SrZrAs2 (P63/mmc)

SrZrAs2 was derived from BaHfAs2 (P63/mmc; itself a constructed crystal) by replacing Hf by Zr, then replacing Ba by Sr.

Method
The geometry is from r2SCAN (VASP, 520 eV cutoff) under symmetry constraints. Single-point runs followed with the hybrid HSE06 (VASP). Values from PBEsol (VASP) and the machine-learned potential SevenNet-0 follow a separate relaxation.

Computing times, on virtual CPUs of a shared AMD EPYC server
Method | k-points | One run
r2SCAN (VASP) | 11×11×3 | not given
r2SCAN (GPAW) | 11×11×3 | 3.9 min on 8 CPUs
PBEsol (VASP) | 11×11×3 | not given
rSCAN (GPAW) | 11×11×3 | 13 min on 2 CPUs
HSE06 (VASP) | 10×10×4 | not given
SevenNet-0 | n/a | under 1 s on 1 CPU
One run is the wall time to compute the 8-atom cell from scratch, at fixed geometry with those k-points, plus any analysis of its bands, orbitals and charges, which differs between methods. HSE06 (VASP) takes its exact exchange from every second k-point along each axis.

HSE06 tends to make a metal's bands too wide and its moments too large, so a GGA is often nearer to measurement. The density of states is a broadened average over interpolated bands, and can be 20% or more from the value at the Fermi level itself.

Structure
The crystal is hexagonal, P63/mmc (No. 194), with a = 4.035 Å, c = 14.183 Å. Its sites are As 4f (2/3, 1/3, 0.1057); Sr 2c (1/3, 2/3, 1/4); Zr 2a (0, 0, 0).

Stability
At 0 K, SevenNet-0 finds no imaginary vibration in a supercell of 32 atoms.

Properties
Method | Formation energy (eV/atom) | Volume per atom (Å³) | Bulk modulus (GPa) | Density of states within 0.4 eV of E_F (states/eV per atom)
r2SCAN | −1.366 | 25.00 | n/a | 0.16
HSE06 | n/a | n/a | n/a | 0.12
PBEsol | −1.155 | 24.06 | n/a | 0.22
SevenNet-0 | −1.142 | 25.30 | 59 | n/a

It has no band gap in r2SCAN, and the states at the Fermi level are mainly As p and Zr d. It has none in HSE06 either.